Relaxed point defects in CuPS (Pna21)

Each is one defect in a periodic cell, named by the atoms that it adds and removes. Nearby atoms may have rearranged, and its site needn't be the most stable one. Unless it was free, the lattice is the bulk crystal's, which may come from another functional.

Cu in place of one P atom (Cu33P31S32, charge -4), relaxed in r2SCAN:
96
Lattice="7.2844 0 10.3393 -7.2844 0 10.3393 7.2844 -10.9525 0" pbc="T T T"
P 6.303 -10.018 1.208
Cu 8.066 -10.007 2.58
P 4.477 -6.388 2.59
Cu 0.951 -2.813 2.64
S 4.515 -8.107 3.766
P 4.568 -4.543 3.814
P 0.897 -0.924 3.816
S 8.139 -8.176 3.903
S 0.994 -4.67 4.077
P -0.695 -0.95 5.141
Cu 2.666 -8.265 5.163
Cu 6.354 -8.15 5.212
P 2.791 -4.634 5.171
Cu 6.307 -4.603 5.166
Cu 2.609 -0.93 5.227
P 6.338 -10.056 6.387
P 2.69 -6.439 6.426
S 2.765 -2.928 6.357
S -0.899 -2.681 6.421
S 2.622 -10.098 6.643
S 9.893 -10.085 6.625
S 6.263 -6.33 6.636
P 8.09 -10.088 7.72
Cu 4.603 -2.739 7.736
Cu 4.617 -10.089 7.765
Cu 11.86 -10.062 7.755
Cu 0.958 -6.356 7.784
Cu 8.242 -6.362 7.774
P 4.479 -6.348 7.762
Cu 0.94 -2.798 7.779
Cu -2.699 -2.724 7.774
S 8.135 -8.356 8.925
S 0.871 -8.347 8.921
S 4.5 -8.083 8.91
P -2.701 -4.526 9.041
P 4.589 -4.547 9.009
P 0.941 -0.936 9.006
S 4.591 -0.922 9.121
S 8.285 -4.627 9.236
S -2.644 -0.887 9.214
S 1.004 -4.624 9.257
Cu 9.944 -8.275 10.348
Cu -1.004 -8.21 10.28
Cu 6.299 -8.179 10.347
P -0.861 -0.864 10.323
Cu -4.63 -0.83 10.34
Cu 2.679 -0.822 10.343
P 6.354 -0.761 10.342
Cu 2.715 -8.276 10.358
Cu -0.973 -4.609 10.409
P 2.817 -4.608 10.367
Cu 6.311 -4.55 10.38
P 10.082 -4.602 10.362
S -4.555 -2.85 11.498
S 2.786 -2.844 11.502
S -0.883 -2.592 11.525
S 6.412 -2.564 11.484
P 6.296 -10.015 11.604
P 2.643 -6.436 11.591
P 9.968 -6.436 11.597
S 2.708 -10.052 11.724
S 9.979 -10.088 11.845
S -1.013 -6.371 11.828
S 6.248 -6.327 11.809
Cu 4.563 -10.089 12.92
P 8.112 -10.088 12.876
P 4.435 -6.367 12.929
Cu 8.227 -6.382 12.937
Cu -2.723 -2.685 12.926
Cu 0.979 -2.734 12.907
Cu 4.64 -2.682 12.93
Cu 11.935 -10.13 12.99
Cu 0.977 -6.353 13.003
S 8.132 -8.361 14.08
S 4.495 -8.084 14.095
P 4.578 -4.528 14.158
P 0.932 -0.918 14.17
S 1.013 -4.542 14.388
S 4.675 -0.901 14.439
S -2.702 -0.844 14.406
Cu 2.643 -8.198 15.528
Cu 6.296 -8.169 15.507
P 2.795 -4.578 15.505
Cu 6.288 -4.589 15.535
P -0.876 -0.864 15.49
Cu 2.674 -0.882 15.518
S 2.757 -2.853 16.703
S -0.874 -2.613 16.654
P 6.323 -10.003 16.752
P 2.702 -6.393 16.76
S 6.262 -6.336 16.991
P 8.105 -10.089 18.107
P 4.452 -6.319 18.093
Cu 0.939 -2.767 18.105
S 4.485 -8.062 19.244
P 0.892 -0.938 19.357

Cu in place of one P atom (Cu33P31S32, charge +1, atomic moments summing to 0.8 μB), relaxed in r2SCAN:
96
Lattice="7.2844 0 10.3393 -7.2844 0 10.3393 7.2844 -10.9525 0" pbc="T T T"
P 6.342 -10.059 1.285
Cu 8.169 -10.029 2.571
P 4.459 -6.357 2.586
Cu 0.939 -2.821 2.647
S 4.498 -8.09 3.759
P 4.583 -4.526 3.833
P 0.896 -0.932 3.828
S 8.165 -8.242 3.881
S 0.98 -4.636 4.069
P -0.819 -0.91 5.143
Cu 2.648 -8.263 5.167
Cu 6.339 -8.135 5.164
P 2.79 -4.616 5.16
Cu 6.314 -4.551 5.2
Cu 2.622 -0.951 5.207
P 6.316 -10.002 6.396
P 2.667 -6.432 6.425
S 2.769 -2.89 6.354
S -0.894 -2.629 6.363
S 2.621 -10.091 6.647
S 9.898 -10.092 6.596
S 6.265 -6.319 6.631
P 8.1 -10.074 7.729
P 4.467 -6.334 7.741
Cu 4.598 -2.71 7.741
Cu 11.842 -10.072 7.762
Cu 4.607 -10.039 7.783
Cu 0.956 -6.414 7.823
Cu 8.228 -6.353 7.787
Cu 0.947 -2.803 7.751
Cu -2.685 -2.713 7.764
S 8.135 -8.349 8.92
S 4.496 -8.061 8.922
S 0.834 -8.378 8.967
P -2.684 -4.526 9.033
P 4.584 -4.527 9.013
P 0.954 -0.951 8.986
S 0.986 -4.621 9.222
S 8.278 -4.612 9.232
S -2.617 -0.861 9.189
S 4.616 -0.894 9.178
Cu 2.726 -8.277 10.338
Cu 9.942 -8.254 10.339
Cu 6.306 -8.175 10.333
P 2.785 -4.604 10.33
P 10.081 -4.601 10.347
Cu -4.578 -0.888 10.331
P -0.831 -0.874 10.322
Cu 2.68 -0.881 10.344
Cu -1.021 -8.215 10.37
Cu -0.959 -4.604 10.404
Cu 6.312 -4.558 10.383
P 6.385 -0.839 10.356
S -4.543 -2.858 11.514
S 2.772 -2.876 11.502
S -0.879 -2.595 11.518
S 6.414 -2.594 11.529
P 6.335 -10.007 11.586
P 2.637 -6.447 11.591
P 9.95 -6.422 11.592
S 2.739 -10.06 11.68
S 9.912 -10.097 11.791
S -1.01 -6.37 11.829
S 6.242 -6.338 11.803
Cu 4.583 -10.063 12.901
P 8.114 -10.081 12.895
Cu 11.855 -10.07 12.933
P 4.449 -6.367 12.926
Cu 8.216 -6.366 12.946
Cu 0.973 -2.766 12.918
Cu -2.704 -2.69 12.921
Cu 4.602 -2.7 12.934
Cu 0.955 -6.364 13.024
S 8.131 -8.351 14.079
S 4.493 -8.101 14.101
P 4.585 -4.538 14.173
P 0.942 -0.936 14.168
S 0.998 -4.573 14.398
S 4.627 -0.864 14.384
S -2.673 -0.844 14.384
Cu 2.663 -8.205 15.517
Cu 6.297 -8.17 15.512
P 2.803 -4.595 15.51
P -0.862 -0.854 15.485
Cu 2.669 -0.88 15.534
Cu 6.301 -4.598 15.556
S 2.764 -2.865 16.694
S -0.864 -2.582 16.686
P 6.306 -10.002 16.757
P 2.687 -6.411 16.789
S 6.271 -6.342 16.998
P 8.096 -10.093 18.091
P 4.476 -6.343 18.11
Cu 0.959 -2.771 18.117
S 4.491 -8.094 19.269
P 0.923 -0.939 19.372

Cu in place of one P atom (Cu33P31S32, charge -1, atomic moments summing to 0.8 μB), relaxed in r2SCAN:
96
Lattice="7.2844 0 10.3393 -7.2844 0 10.3393 7.2844 -10.9525 0" pbc="T T T"
P 6.306 -10.069 1.246
Cu 8.123 -10.029 2.535
P 4.463 -6.367 2.59
Cu 0.926 -2.805 2.629
S 4.504 -8.09 3.762
P 4.573 -4.529 3.821
P 0.898 -0.922 3.816
S 8.177 -8.255 3.884
S 0.985 -4.632 4.059
P -0.792 -0.9 5.139
Cu 2.653 -8.262 5.168
Cu 6.36 -8.148 5.173
P 2.79 -4.618 5.159
Cu 6.303 -4.578 5.186
Cu 2.601 -0.944 5.216
S 2.773 -2.896 6.349
P 6.319 -10.01 6.4
P 2.669 -6.431 6.425
S -0.881 -2.627 6.359
S 2.621 -10.093 6.647
S 9.897 -10.095 6.623
S 6.264 -6.324 6.634
P 8.096 -10.081 7.732
P 4.471 -6.346 7.746
Cu 4.601 -2.724 7.736
Cu 4.607 -10.075 7.777
Cu 11.859 -10.056 7.761
Cu 0.957 -6.4 7.818
Cu 8.234 -6.357 7.785
Cu 0.952 -2.802 7.76
Cu -2.675 -2.713 7.758
S 8.127 -8.353 8.921
S 4.495 -8.074 8.909
S 0.845 -8.369 8.962
P -2.677 -4.521 9.036
P 4.586 -4.536 9.006
P 0.943 -0.948 8.996
S 4.589 -0.906 9.138
S 0.996 -4.62 9.234
S 8.282 -4.613 9.231
S -2.631 -0.877 9.209
Cu 2.723 -8.279 10.347
Cu 9.932 -8.261 10.34
Cu 6.299 -8.174 10.342
P 2.8 -4.608 10.343
P 10.084 -4.595 10.347
Cu -4.609 -0.87 10.336
P -0.844 -0.874 10.329
Cu 2.671 -0.864 10.347
P 6.349 -0.819 10.33
Cu -1.004 -8.2 10.359
Cu -0.957 -4.617 10.41
Cu 6.313 -4.561 10.378
S -4.548 -2.858 11.509
S 2.776 -2.87 11.502
S -0.879 -2.599 11.525
S 6.401 -2.579 11.498
P 6.327 -10.01 11.591
P 2.646 -6.445 11.596
P 9.959 -6.421 11.588
S 2.747 -10.062 11.703
S 9.921 -10.091 11.808
S -1.001 -6.372 11.843
S 6.249 -6.333 11.806
Cu 4.592 -10.064 12.916
P 8.111 -10.086 12.89
Cu 11.867 -10.087 12.944
P 4.45 -6.367 12.93
Cu 8.226 -6.368 12.945
Cu 0.978 -2.773 12.924
Cu -2.711 -2.681 12.924
Cu 4.619 -2.692 12.94
Cu 0.97 -6.367 13.031
S 8.133 -8.353 14.078
S 4.5 -8.086 14.106
P 4.583 -4.535 14.17
P 0.934 -0.935 14.167
S 1.006 -4.576 14.411
S 4.631 -0.864 14.398
S -2.685 -0.835 14.398
Cu 2.65 -8.208 15.544
Cu 6.304 -8.165 15.512
P 2.809 -4.595 15.52
Cu 6.302 -4.596 15.547
P -0.868 -0.855 15.488
Cu 2.663 -0.877 15.528
S 2.77 -2.86 16.694
S -0.867 -2.594 16.664
P 6.318 -9.998 16.754
P 2.706 -6.408 16.792
S 6.274 -6.33 16.998
P 8.099 -10.091 18.097
P 4.474 -6.331 18.113
Cu 0.956 -2.765 18.103
S 4.495 -8.078 19.268
P 0.903 -0.936 19.361

Cu in place of one P atom (Cu33P31S32, charge -3, atomic moments summing to 0.8 μB), relaxed in r2SCAN:
96
Lattice="7.2844 0 10.3393 -7.2844 0 10.3393 7.2844 -10.9525 0" pbc="T T T"
P 6.297 -10.058 1.228
Cu 8.09 -10.009 2.576
P 4.475 -6.384 2.588
Cu 0.936 -2.796 2.628
S 4.51 -8.1 3.762
P 4.57 -4.538 3.811
P 0.887 -0.919 3.827
S 8.147 -8.208 3.915
S 0.992 -4.643 4.061
Cu 2.661 -8.261 5.165
Cu 6.349 -8.142 5.213
P 2.793 -4.626 5.162
Cu 6.303 -4.594 5.169
P -0.751 -0.922 5.153
Cu 2.601 -0.936 5.224
S 2.773 -2.914 6.349
P 6.326 -10.032 6.4
P 2.678 -6.432 6.423
S -0.881 -2.658 6.385
S 2.621 -10.094 6.644
S 9.897 -10.093 6.63
S 6.26 -6.318 6.641
P 8.092 -10.086 7.727
Cu 4.605 -2.733 7.738
Cu 4.608 -10.085 7.773
Cu 11.865 -10.058 7.76
Cu 0.957 -6.366 7.797
Cu 8.24 -6.361 7.779
P 4.474 -6.344 7.756
Cu 0.95 -2.799 7.771
Cu -2.68 -2.723 7.758
S 0.863 -8.353 8.931
S 8.13 -8.355 8.922
S 4.497 -8.075 8.905
P -2.688 -4.523 9.039
P 4.585 -4.541 9.01
P 0.94 -0.942 9
S 4.589 -0.915 9.128
S 8.286 -4.623 9.235
S -2.638 -0.891 9.208
S 1.003 -4.619 9.251
Cu 2.717 -8.281 10.35
Cu 9.939 -8.268 10.343
Cu -0.992 -8.22 10.321
Cu 6.296 -8.175 10.345
P -0.857 -0.868 10.323
Cu -4.623 -0.838 10.336
Cu 2.671 -0.838 10.342
P 6.359 -0.787 10.327
Cu -0.965 -4.612 10.41
P 2.812 -4.609 10.363
Cu 6.312 -4.559 10.377
P 10.084 -4.596 10.356
S 2.781 -2.851 11.501
S -4.55 -2.847 11.497
S -0.879 -2.593 11.523
S 6.407 -2.571 11.481
P 6.306 -10.013 11.596
P 2.649 -6.443 11.59
P 9.966 -6.428 11.591
S 2.728 -10.058 11.72
S 9.949 -10.088 11.827
S -1.005 -6.371 11.833
S 6.252 -6.33 11.808
Cu 4.581 -10.075 12.925
P 8.106 -10.089 12.882
P 4.441 -6.364 12.927
Cu 8.229 -6.374 12.942
Cu 0.98 -2.758 12.915
Cu -2.718 -2.681 12.922
Cu 4.637 -2.681 12.932
Cu 11.892 -10.125 12.968
Cu 0.977 -6.365 13.01
S 8.131 -8.358 14.078
S 4.495 -8.075 14.1
P 4.579 -4.528 14.16
P 0.932 -0.928 14.165
S 1.012 -4.566 14.402
S 4.651 -0.886 14.429
S -2.695 -0.839 14.403
Cu 2.645 -8.212 15.547
Cu 6.298 -8.167 15.509
P 2.805 -4.589 15.514
Cu 6.294 -4.596 15.533
P -0.873 -0.862 15.486
Cu 2.663 -0.879 15.525
S 2.766 -2.859 16.696
S -0.872 -2.606 16.653
P 6.323 -10.002 16.751
P 2.709 -6.403 16.778
S 6.266 -6.33 16.995
P 8.104 -10.092 18.103
P 4.464 -6.325 18.108
Cu 0.947 -2.772 18.095
S 4.497 -8.071 19.262
P 0.903 -0.943 19.349

Cu in place of one S atom (Cu33P32S31, charge +1), relaxed in r2SCAN:
96
Lattice="7.2844 0 10.3393 -7.2844 0 10.3393 7.2844 -10.9525 0" pbc="T T T"
P 6.328 -10.144 1.123
P 8.023 -10.079 2.508
P 4.404 -6.283 2.58
Cu 0.998 -2.823 2.566
Cu 6.857 -8.252 2.942
S 4.555 -8.094 3.712
P 4.575 -4.5 3.826
P 0.939 -0.952 3.763
S 0.994 -4.627 4.055
P -0.798 -0.88 5.115
Cu 2.656 -0.911 5.135
Cu 2.688 -8.303 5.175
P 2.785 -4.601 5.16
Cu 6.257 -4.578 5.229
Cu 6.028 -8.07 5.392
S 2.778 -2.875 6.316
S -0.841 -2.582 6.324
P 6.408 -9.989 6.357
P 2.687 -6.439 6.388
S 2.658 -10.115 6.648
S 9.933 -10.123 6.598
S 6.247 -6.27 6.719
P 8.145 -10.064 7.739
Cu 4.679 -10.028 7.731
Cu 0.959 -6.372 7.748
Cu 0.986 -2.781 7.75
Cu 4.592 -2.731 7.732
Cu 11.894 -10.062 7.752
Cu 8.231 -6.358 7.821
P 4.424 -6.339 7.788
Cu -2.629 -2.699 7.788
S 0.853 -8.351 8.893
S 8.141 -8.351 8.923
S 4.476 -8.082 8.933
P -2.654 -4.532 9.047
P 4.576 -4.532 9.022
P 0.971 -0.94 8.982
S 4.622 -0.907 9.148
S 1.017 -4.624 9.204
S 8.301 -4.599 9.236
S -2.609 -0.83 9.196
P 6.428 -0.967 10.231
Cu 2.631 -8.292 10.344
Cu 9.944 -8.256 10.348
Cu -0.979 -8.241 10.312
Cu 6.289 -8.175 10.338
P 2.796 -4.602 10.337
P 10.095 -4.581 10.339
Cu -4.582 -0.887 10.336
P -0.816 -0.869 10.31
Cu 2.694 -0.888 10.348
Cu -0.904 -4.621 10.393
Cu 6.315 -4.618 10.367
S -4.48 -2.858 11.505
S 2.78 -2.877 11.507
S -0.834 -2.598 11.492
S 6.426 -2.637 11.483
P 6.337 -10.018 11.574
P 2.665 -6.453 11.583
P 9.947 -6.41 11.579
S 2.602 -10.104 11.788
S 9.919 -10.098 11.799
S 6.25 -6.356 11.825
S -0.991 -6.404 11.852
Cu 4.581 -10.132 12.888
P 8.12 -10.093 12.914
Cu 11.928 -10.118 12.885
P 4.452 -6.347 12.924
Cu 0.948 -6.018 12.862
Cu 0.992 -2.817 12.943
Cu -2.633 -2.668 12.913
Cu 4.63 -2.695 12.918
Cu 8.233 -6.375 12.963
S 4.451 -8.13 14.043
S 8.148 -8.367 14.1
P 4.597 -4.532 14.169
P 0.958 -0.96 14.166
S -2.627 -0.859 14.395
S 4.662 -0.852 14.385
S 0.986 -4.577 14.495
Cu 6.244 -8.168 15.493
P 2.843 -4.582 15.531
Cu 6.315 -4.581 15.543
P -0.828 -0.873 15.502
Cu 2.691 -0.885 15.518
Cu 3.064 -8.235 15.764
P 6.349 -10.004 16.744
S 2.832 -2.859 16.693
S -0.856 -2.596 16.684
P 2.68 -6.372 16.814
S 6.256 -6.332 16.982
P 8.129 -10.094 18.075
P 4.482 -6.337 18.124
Cu 1.006 -2.794 18.06
S 4.492 -8.087 19.265
P 0.977 -0.97 19.306

Cu in place of one S atom (Cu33P32S31, charge -1), loosely relaxed in r2SCAN:
96
Lattice="7.2844 0 10.3393 -7.2844 0 10.3393 7.2844 -10.9525 0" pbc="T T T"
P 6.262 -10.108 1.154
Cu 1.014 -2.928 2.512
P 7.902 -10.179 2.603
P 4.532 -6.429 2.584
P 0.896 -1.097 3.735
S 4.672 -8.128 3.773
P 4.595 -4.575 3.796
S 1.008 -4.691 4.04
Cu 7.216 -8.78 4.198
Cu 2.762 -8.273 5.108
P 2.808 -4.641 5.139
Cu 6.335 -4.58 5.132
P -0.823 -0.958 5.104
Cu 2.606 -0.896 5.134
Cu 7.656 -6.886 5.48
P 6.435 -9.894 6.097
S 2.768 -2.901 6.296
S -0.874 -2.653 6.327
P 2.693 -6.453 6.389
S 9.882 -10.006 6.486
S 2.64 -10.094 6.611
S 6.249 -5.97 6.937
Cu 4.752 -9.959 7.566
P 8.111 -10.046 7.606
Cu 11.818 -10.03 7.686
Cu 0.976 -2.817 7.749
Cu 0.971 -6.39 7.755
Cu 8.389 -6.363 7.841
P 4.396 -6.318 7.82
Cu 4.546 -2.756 7.764
Cu -2.652 -2.699 7.797
S 0.841 -8.373 8.897
S 8.108 -8.373 8.88
S 4.432 -8.094 8.913
P 0.925 -0.917 8.904
P 4.49 -4.551 9.095
P -2.634 -4.534 9.054
S 4.582 -0.878 9.102
S -2.627 -0.751 9.115
S 0.983 -4.652 9.236
S 8.339 -4.621 9.265
P 6.385 -0.903 10.23
Cu 9.928 -8.272 10.298
Cu -0.987 -8.187 10.349
Cu 6.253 -8.177 10.314
Cu 2.639 -0.867 10.284
Cu -4.587 -0.818 10.305
P -0.849 -0.833 10.267
Cu 2.594 -8.264 10.407
Cu -0.933 -4.701 10.449
P 2.719 -4.634 10.426
Cu 6.309 -4.607 10.358
P 10.146 -4.609 10.354
S -0.897 -2.574 11.43
S 6.397 -2.606 11.44
S -4.482 -2.84 11.462
S 2.737 -2.84 11.498
P 6.277 -10.004 11.574
P 10.019 -6.455 11.582
P 2.554 -6.48 11.73
S 9.879 -10.112 11.79
S 6.238 -6.365 11.81
S 2.507 -10.108 11.851
S -0.882 -6.414 11.921
Cu 4.525 -10.098 12.914
P 8.08 -10.084 12.902
Cu 11.851 -10.099 12.925
P 4.426 -6.384 12.92
Cu 8.258 -6.41 12.905
Cu -2.674 -2.715 12.914
Cu 0.92 -2.715 12.867
Cu 4.597 -2.717 12.881
Cu 0.977 -6.681 13.387
S 8.152 -8.366 14.088
S 4.431 -8.11 14.092
P 4.591 -4.543 14.138
P 0.924 -0.937 14.168
S 1.032 -4.517 14.364
S -2.662 -0.88 14.381
S 4.632 -0.912 14.362
Cu 2.341 -8.107 15.137
Cu 6.27 -8.172 15.478
P 2.812 -4.572 15.494
Cu 6.313 -4.625 15.503
P -0.866 -0.868 15.495
Cu 2.669 -0.891 15.517
P 6.317 -10.002 16.73
P 2.711 -6.459 16.664
S 2.806 -2.869 16.699
S -0.893 -2.597 16.666
S 6.277 -6.336 16.976
P 8.115 -10.09 18.049
P 4.476 -6.323 18.085
Cu 0.971 -2.782 18.063
S 4.499 -8.073 19.24
P 0.943 -0.951 19.302

Cu in place of one S atom (Cu33P32S31, charge -3), loosely relaxed in r2SCAN:
96
Lattice="7.2844 0 10.3393 -7.2844 0 10.3393 7.2844 -10.9525 0" pbc="T T T"
P 6.277 -10.148 1.144
P 7.993 -10.207 2.489
Cu 1.033 -2.93 2.526
P 4.31 -6.406 2.611
P 4.507 -4.498 3.729
P 0.892 -1.073 3.714
Cu 7.395 -8.642 3.853
S 0.98 -4.676 4.066
S 4.913 -8.713 4.276
P -0.893 -0.831 4.995
P 2.812 -4.62 5.132
Cu 6.228 -4.573 5.104
Cu 2.797 -8.349 5.16
Cu 2.542 -0.838 5.175
P 6.144 -9.584 5.774
Cu 7.608 -7.585 5.84
S 2.733 -2.889 6.296
S -0.841 -2.505 6.309
P 2.714 -6.468 6.36
S 2.663 -10.138 6.701
S 9.882 -10.133 6.701
S 6.245 -6.065 6.812
Cu 4.883 -9.927 7.603
P 8.058 -10.147 7.747
Cu 0.996 -6.394 7.741
Cu -2.608 -2.687 7.75
Cu 4.518 -2.728 7.74
Cu 11.861 -10.044 7.754
P 4.423 -6.317 7.789
Cu 0.959 -2.767 7.786
Cu 8.358 -6.412 7.873
S 0.832 -8.367 8.917
S 4.469 -8.073 8.92
S 8.169 -8.388 8.997
P -2.633 -4.508 9.031
P 4.505 -4.536 9.043
S 8.282 -4.56 9.134
P 1.019 -0.949 9.087
S 4.591 -0.9 9.14
S -2.536 -0.74 9.1
S 0.979 -4.654 9.226
P 10.085 -4.542 10.249
Cu -4.531 -0.874 10.219
P 6.399 -0.946 10.232
Cu 6.301 -8.179 10.333
Cu 9.975 -8.193 10.338
Cu 6.31 -4.618 10.315
P -0.777 -0.86 10.319
Cu -1.008 -8.182 10.412
Cu 2.62 -8.243 10.392
P 2.733 -4.65 10.388
Cu 2.734 -0.844 10.447
Cu -0.946 -4.676 10.46
S -4.495 -2.818 11.426
S 6.435 -2.654 11.447
P 9.99 -6.297 11.503
S 2.742 -2.896 11.516
S -0.904 -2.597 11.493
P 6.324 -10.01 11.597
P 2.532 -6.468 11.727
S 2.579 -10.142 11.752
S 9.948 -10.018 11.847
S 6.236 -6.352 11.792
S -1.03 -6.393 11.933
Cu 4.617 -2.859 12.821
Cu 11.903 -10.246 12.943
Cu 4.546 -10.138 12.887
P 8.125 -10.033 12.934
P 4.428 -6.387 12.911
Cu 8.247 -6.349 12.871
Cu 0.922 -2.692 12.899
Cu -2.673 -2.592 12.927
Cu 0.871 -6.513 13.267
S 4.474 -8.128 14.05
S 8.203 -8.303 14.113
P 4.558 -4.604 14.179
P 0.928 -0.892 14.182
S 4.584 -1.111 14.29
S 0.942 -4.476 14.361
S -2.704 -0.816 14.436
Cu 2.347 -7.81 14.811
Cu 6.286 -8.139 15.5
P 2.718 -4.612 15.484
Cu 2.673 -0.88 15.53
P -0.884 -0.823 15.503
Cu 6.29 -4.537 15.553
P 2.619 -6.528 16.63
S -0.924 -2.575 16.639
S 2.793 -2.9 16.684
P 6.312 -9.971 16.754
S 6.278 -6.302 16.982
Cu 0.931 -2.752 18.003
P 8.121 -10.085 18.059
P 4.459 -6.316 18.083
S 4.524 -8.052 19.26
P 0.944 -0.951 19.289

Cu in place of one S atom (Cu33P32S31, charge -2, atomic moments summing to 0.7 μB), loosely relaxed in r2SCAN:
96
Lattice="7.2844 0 10.3393 -7.2844 0 10.3393 7.2844 -10.9525 0" pbc="T T T"
P 6.277 -10.121 1.155
P 8.013 -10.131 2.491
Cu 1.025 -2.878 2.536
P 4.317 -6.381 2.598
P 4.525 -4.492 3.743
P 0.905 -1.005 3.716
Cu 7.327 -8.555 3.841
S 0.979 -4.639 4.056
S 4.96 -8.678 4.261
P -0.892 -0.821 4.988
Cu 2.808 -8.331 5.137
P 2.814 -4.598 5.124
Cu 6.224 -4.551 5.146
Cu 2.558 -0.83 5.176
P 6.111 -9.622 5.836
Cu 7.633 -7.873 6.052
P 2.719 -6.455 6.34
S 2.749 -2.872 6.301
S -0.825 -2.477 6.31
S 2.652 -10.127 6.684
S 9.883 -10.117 6.694
S 6.246 -6.127 6.773
Cu 4.823 -9.945 7.629
Cu 0.986 -6.397 7.703
Cu -2.614 -2.684 7.736
Cu 4.541 -2.736 7.747
P 8.073 -10.156 7.776
Cu 11.864 -10.066 7.764
P 4.435 -6.323 7.774
Cu 0.979 -2.771 7.784
Cu 8.331 -6.384 7.883
S 0.822 -8.357 8.894
S 4.473 -8.07 8.919
S 8.152 -8.374 8.994
P -2.66 -4.519 8.989
P 4.515 -4.547 9.046
P 1.028 -0.97 9.099
S -2.545 -0.755 9.11
S 0.974 -4.668 9.21
S 8.281 -4.555 9.158
S 4.609 -0.903 9.164
Cu -4.537 -0.869 10.23
P 6.422 -0.929 10.246
Cu 2.62 -8.262 10.344
Cu 6.293 -8.175 10.341
Cu 9.97 -8.194 10.333
Cu 6.309 -4.623 10.331
P 10.087 -4.547 10.264
P -0.778 -0.876 10.321
Cu -1.006 -8.183 10.388
Cu -0.965 -4.686 10.416
P 2.728 -4.642 10.371
Cu 2.747 -0.86 10.461
S -4.49 -2.816 11.435
P 9.971 -6.312 11.509
S 2.731 -2.91 11.526
S -0.913 -2.622 11.483
S 6.444 -2.645 11.45
P 6.326 -10.018 11.59
S 2.584 -10.127 11.75
P 2.573 -6.48 11.667
S 9.953 -10.021 11.843
S 6.243 -6.356 11.808
S -1.027 -6.4 11.914
Cu 4.621 -2.847 12.816
Cu 4.554 -10.111 12.889
P 8.128 -10.043 12.921
P 4.432 -6.374 12.906
Cu 8.249 -6.347 12.903
Cu 0.904 -2.722 12.91
Cu -2.674 -2.597 12.926
Cu 11.904 -10.235 12.951
Cu 0.907 -6.438 13.163
S 8.205 -8.319 14.111
S 4.437 -8.115 14.054
P 4.567 -4.589 14.173
P 0.922 -0.908 14.174
S 4.58 -1.09 14.296
S 0.935 -4.522 14.388
S -2.698 -0.815 14.422
Cu 2.313 -7.843 14.888
Cu 6.28 -8.162 15.468
P 2.734 -4.608 15.481
Cu 2.663 -0.877 15.526
P -0.883 -0.83 15.498
Cu 6.297 -4.513 15.556
P 6.304 -9.978 16.744
P 2.599 -6.493 16.655
S 2.793 -2.897 16.672
S -0.914 -2.569 16.654
S 6.261 -6.316 16.947
Cu 0.945 -2.759 18.01
P 8.112 -10.088 18.056
P 4.459 -6.354 18.063
S 4.515 -8.066 19.251
P 0.951 -0.955 19.284

P in place of one Cu atom (Cu31P33S32, charge -2), loosely relaxed in r2SCAN:
96
Lattice="7.2844 0 10.3393 -7.2844 0 10.3393 7.2844 -10.9525 0" pbc="T T T"
P 6.293 -9.986 1.221
P 8.117 -9.99 2.515
P 4.471 -6.363 2.572
Cu 0.964 -2.761 2.568
S 8.146 -8.288 3.747
S 4.509 -8.095 3.735
P 4.634 -4.544 3.805
P 0.863 -0.884 3.785
S 1.018 -4.603 4.033
P 2.83 -4.575 5.128
P -0.85 -0.806 5.131
Cu 2.687 -8.257 5.183
Cu 6.316 -8.15 5.162
Cu 6.313 -4.519 5.237
Cu 2.58 -0.837 5.157
S 2.837 -2.827 6.281
S -0.855 -2.556 6.285
P 6.353 -9.977 6.424
P 2.717 -6.398 6.389
S 6.266 -6.327 6.627
S 2.686 -10.073 6.699
S 9.941 -10.143 6.682
Cu 8.293 -6.433 7.689
Cu 0.967 -6.342 7.718
Cu 1.001 -2.754 7.661
Cu 4.653 -10.065 7.819
P 8.126 -10.097 7.765
Cu 11.957 -10.067 7.793
P 4.482 -6.333 7.755
Cu -2.625 -2.678 7.76
Cu 4.639 -2.69 7.754
S 8.094 -8.367 8.946
S 4.507 -8.056 8.941
S 0.891 -8.261 8.971
P -2.71 -4.551 8.967
P 4.58 -4.509 8.995
P 0.972 -0.963 8.97
S 0.976 -4.55 9.11
S 8.284 -4.689 9.163
S 4.672 -0.858 9.228
S -2.632 -0.863 9.256
Cu -0.993 -8.151 10.315
Cu 9.942 -8.248 10.318
P 10.059 -4.658 10.285
Cu -0.966 -4.625 10.308
Cu 6.327 -4.597 10.34
P 2.754 -4.527 10.267
P -0.8 -0.866 10.312
Cu 2.687 -0.877 10.34
P 6.482 -0.847 10.332
Cu 2.675 -8.106 10.354
Cu 6.246 -8.186 10.475
Cu -4.552 -0.778 10.485
S -4.532 -2.947 11.429
P 2.686 -6.248 11.546
S 2.773 -2.828 11.486
S -0.772 -2.632 11.451
S 6.425 -2.599 11.477
P 9.954 -6.435 11.59
P 6.262 -10.08 11.653
S 9.882 -10.074 11.775
S 2.587 -9.899 11.808
S -1.015 -6.337 11.793
S 6.2 -6.288 11.831
Cu -2.619 -2.891 12.702
Cu 11.849 -10.064 12.9
Cu 8.193 -6.369 12.923
Cu 0.957 -6.295 12.921
P 4.337 -6.277 12.947
Cu 4.65 -2.518 12.895
P 8.12 -10.113 12.973
Cu 0.994 -2.765 12.966
S -3.274 -1.04 13.74
P 5.452 -10.6 14.008
S 8.163 -8.348 14.114
P 4.549 -4.394 14.072
P 1.015 -0.943 14.24
S 4.611 -8.808 14.415
S 1.004 -4.589 14.414
S 4.623 -0.763 14.421
Cu 6.279 -4.531 15.447
Cu 2.669 -8.394 15.508
P 2.846 -4.566 15.46
Cu 2.729 -0.878 15.609
Cu 6.406 -8.169 15.667
P -0.713 -0.801 15.664
P 2.734 -6.468 16.644
S 2.809 -2.881 16.698
S -0.779 -2.625 16.826
P 6.541 -9.999 16.935
S 6.275 -6.284 16.92
P 4.472 -6.348 18.032
P 8.222 -10.051 18.232
Cu 1.041 -2.794 18.176
S 4.489 -8.06 19.225
P 1.037 -0.946 19.429
